Relaxed structures: Fm-3m LiF(100) on Pnma YCuS2(100)

6 cells of LiF(100) on 2 of YCuS2(100), with [001] along [010]; the film is strained by +4.7% and −0.9% in the plane and −0.9% along its normal. The learned potential PET-MAD placed the film on the substrate, for up to three pairs of terminations. DFT then relaxed up to 6 Å on each side of the interface, with the rest of the substrate held and the rest of the film rigid, and the same atoms of each slab alone.

The interface (12 Cu, 54 F, 54 Li, 24 S and 12 Y atoms), relaxed in r2SCAN+rVV10:
156
Lattice="3.9301 0 0 0 12.4583 0 0 0 50.4" pbc="T T F"
S 2.951 4.713 6.702
S 2.951 10.943 6.702
Y 0.985 6.043 7.758
Y 0.985 12.272 7.758
Cu 2.96 3.857 8.806
Cu 2.96 10.087 8.806
S 2.947 1.51 8.909
S 2.947 7.739 8.909
Cu 0.983 2.311 10.033
S 0.985 4.642 10.019
Cu 0.983 8.54 10.033
S 0.985 10.871 10.019
Y 2.949 6.207 11.243
Y 2.949 12.437 11.243
S 0.983 1.491 12.175
S 0.983 7.721 12.175
S 2.948 4.606 13.406
S 2.948 10.835 13.406
Y 0.983 3.086 14.347
Y 0.983 9.316 14.347
Cu 2.948 5.463 15.522
Cu 2.948 11.692 15.522
S 2.948 1.57 15.626
S 2.948 7.799 15.626
S 0.983 4.659 16.654
S 0.983 10.888 16.654
Cu 0.983 0.766 16.758
Cu 0.983 6.995 16.758
Y 2.948 3.143 17.933
Y 2.948 9.372 17.933
S 0.983 1.623 18.874
S 0.983 7.852 18.874
S 2.948 4.738 20.105
S 2.948 10.967 20.105
Y 0.982 0.024 21.025
Y 0.983 6.259 21.044
S 2.946 1.598 22.204
Cu 2.947 3.937 22.249
Cu 2.945 10.147 22.24
S 2.947 7.801 22.286
Cu 0.98 2.381 23.325
S 0.983 4.726 23.411
Cu 0.979 8.586 23.366
S 0.981 10.934 23.383
Y 2.945 0.125 24.524
Y 2.948 6.322 24.647
S 0.98 1.585 25.449
S 0.984 7.844 25.537
F 2.942 11.368 26.505
F 2.945 5.667 26.784
Li 0.972 11.247 27.008
Li 2.943 9.25 27.279
Li 0.976 6.001 27.471
Li 2.942 4.092 27.829
F 0.967 9.62 27.77
Li 0.978 2.253 27.902
F 0.978 4.195 27.897
Li 2.938 0.425 28.001
F 0.976 0.246 28.102
F 2.942 2.259 28.066
F 0.976 6.635 29.353
Li 0.974 8.865 29.523
F 2.939 8.713 29.683
Li 0.976 4.402 29.8
F 2.941 4.564 29.815
Li 2.939 6.644 29.795
Li 0.975 0.205 29.975
F 2.941 0.231 29.968
Li 2.942 2.323 29.95
F 0.976 2.382 29.977
F 0.976 10.735 30.105
Li 2.942 10.705 30.081
Li 2.939 4.503 31.806
F 0.976 4.572 31.825
F 2.94 6.599 31.759
Li 2.941 8.624 31.822
Li 2.939 0.316 31.918
F 0.975 0.35 31.934
Li 0.974 2.378 31.885
F 2.941 2.438 31.892
Li 0.974 6.598 31.88
F 0.975 8.575 31.857
Li 0.976 10.647 31.943
F 2.94 10.664 31.955
Li 0.975 0.332 33.855
F 2.94 0.332 33.855
F 0.975 2.409 33.855
Li 2.94 2.409 33.855
Li 0.975 4.485 33.855
F 2.94 4.485 33.855
F 0.975 6.561 33.855
Li 2.94 6.561 33.855
Li 0.975 8.638 33.855
F 2.94 8.638 33.855
F 0.975 10.714 33.855
Li 2.94 10.714 33.855
F 0.975 0.332 35.82
Li 2.94 0.332 35.82
Li 0.975 2.409 35.82
F 2.94 2.409 35.82
F 0.975 4.485 35.82
Li 2.94 4.485 35.82
Li 0.975 6.561 35.82
F 2.94 6.561 35.82
F 0.975 8.638 35.82
Li 2.94 8.638 35.82
Li 0.975 10.714 35.82
F 2.94 10.714 35.82
Li 0.975 0.332 37.786
F 2.94 0.332 37.786
F 0.975 2.409 37.786
Li 2.94 2.409 37.786
Li 0.975 4.485 37.786
F 2.94 4.485 37.786
F 0.975 6.561 37.786
Li 2.94 6.561 37.786
Li 0.975 8.638 37.786
F 2.94 8.638 37.786
F 0.975 10.714 37.786
Li 2.94 10.714 37.786
F 0.975 0.332 39.752
Li 2.94 0.332 39.752
Li 0.975 2.409 39.752
F 2.94 2.409 39.752
F 0.975 4.485 39.752
Li 2.94 4.485 39.752
Li 0.975 6.561 39.752
F 2.94 6.561 39.752
F 0.975 8.638 39.752
Li 2.94 8.638 39.752
Li 0.975 10.714 39.752
F 2.94 10.714 39.752
Li 0.979 0.336 41.732
F 2.941 0.331 41.72
F 0.976 2.407 41.72
Li 2.944 2.412 41.732
Li 0.979 4.489 41.732
F 2.941 4.483 41.72
F 0.976 6.56 41.72
Li 2.944 6.565 41.732
Li 0.979 8.641 41.732
F 2.941 8.636 41.72
F 0.976 10.712 41.72
Li 2.944 10.718 41.732
Li 2.942 0.331 43.649
Li 0.977 2.408 43.649
Li 2.942 4.484 43.649
Li 0.977 6.561 43.649
Li 2.942 8.637 43.649
Li 0.977 10.713 43.649
F 0.978 0.332 43.728
F 2.943 2.408 43.728
F 0.978 4.485 43.728
F 2.943 6.561 43.728
F 0.978 8.637 43.728
F 2.943 10.714 43.728

The strained slab of Fm-3m LiF(100) alone (54 F and 54 Li atoms), relaxed in r2SCAN+rVV10:
108
Lattice="3.9301 0 0 0 12.4583 0 0 0 30.24" pbc="T T F"
F 0.974 0.334 7.227
F 2.939 2.406 7.227
F 0.974 4.484 7.227
F 2.939 6.561 7.227
F 0.975 8.637 7.227
F 2.939 10.713 7.227
Li 2.939 0.335 7.287
Li 0.974 2.4 7.286
Li 2.939 4.481 7.286
Li 0.974 6.557 7.287
Li 2.939 8.633 7.286
Li 0.974 10.71 7.286
Li 0.974 0.329 9.209
F 2.939 0.332 9.221
F 0.974 2.408 9.221
Li 2.939 2.406 9.21
Li 0.974 4.48 9.207
F 2.939 4.484 9.22
F 0.974 6.561 9.221
Li 2.939 6.559 9.208
Li 0.974 8.634 9.208
F 2.939 8.637 9.221
F 0.974 10.714 9.22
Li 2.939 10.711 9.206
F 0.974 0.332 11.187
Li 2.938 0.328 11.188
Li 0.973 2.406 11.189
F 2.938 2.409 11.188
F 0.974 4.485 11.187
Li 2.938 4.484 11.189
Li 0.973 6.559 11.188
F 2.938 6.561 11.187
F 0.974 8.638 11.187
Li 2.938 8.637 11.188
Li 0.974 10.712 11.188
F 2.938 10.714 11.187
Li 0.973 0.332 13.158
F 2.938 0.332 13.158
F 0.973 2.409 13.158
Li 2.938 2.409 13.158
Li 0.973 4.485 13.158
F 2.938 4.485 13.158
F 0.973 6.562 13.158
Li 2.938 6.562 13.158
Li 0.973 8.638 13.158
F 2.938 8.638 13.158
F 0.973 10.714 13.158
Li 2.938 10.714 13.158
F 0.973 0.332 15.123
Li 2.938 0.332 15.123
Li 0.973 2.409 15.123
F 2.938 2.409 15.123
F 0.973 4.485 15.123
Li 2.938 4.485 15.123
Li 0.973 6.562 15.123
F 2.938 6.562 15.123
F 0.973 8.638 15.123
Li 2.938 8.638 15.123
Li 0.973 10.714 15.123
F 2.938 10.714 15.123
Li 0.973 0.332 17.089
F 2.938 0.332 17.089
F 0.973 2.409 17.089
Li 2.938 2.409 17.089
Li 0.973 4.485 17.089
F 2.938 4.485 17.089
F 0.973 6.562 17.089
Li 2.938 6.562 17.089
Li 0.973 8.638 17.089
F 2.938 8.638 17.089
F 0.973 10.714 17.089
Li 2.938 10.714 17.089
F 0.973 0.332 19.055
Li 2.938 0.332 19.055
Li 0.973 2.409 19.055
F 2.938 2.409 19.055
F 0.973 4.485 19.055
Li 2.938 4.485 19.055
Li 0.973 6.562 19.055
F 2.938 6.562 19.055
F 0.973 8.638 19.055
Li 2.938 8.638 19.055
Li 0.973 10.714 19.055
F 2.938 10.714 19.055
Li 0.977 0.336 21.035
F 2.939 0.331 21.023
F 0.974 2.407 21.023
Li 2.942 2.412 21.035
Li 0.977 4.489 21.035
F 2.939 4.483 21.023
F 0.974 6.56 21.023
Li 2.942 6.565 21.035
Li 0.977 8.642 21.035
F 2.939 8.636 21.023
F 0.974 10.713 21.023
Li 2.942 10.718 21.035
F 0.976 0.332 23.031
Li 2.94 0.332 22.952
Li 0.975 2.408 22.952
F 2.941 2.408 23.031
F 0.976 4.485 23.031
Li 2.94 4.484 22.952
Li 0.975 6.561 22.952
F 2.941 6.561 23.031
F 0.976 8.638 23.031
Li 2.94 8.637 22.952
Li 0.975 10.713 22.952
F 2.941 10.714 23.031
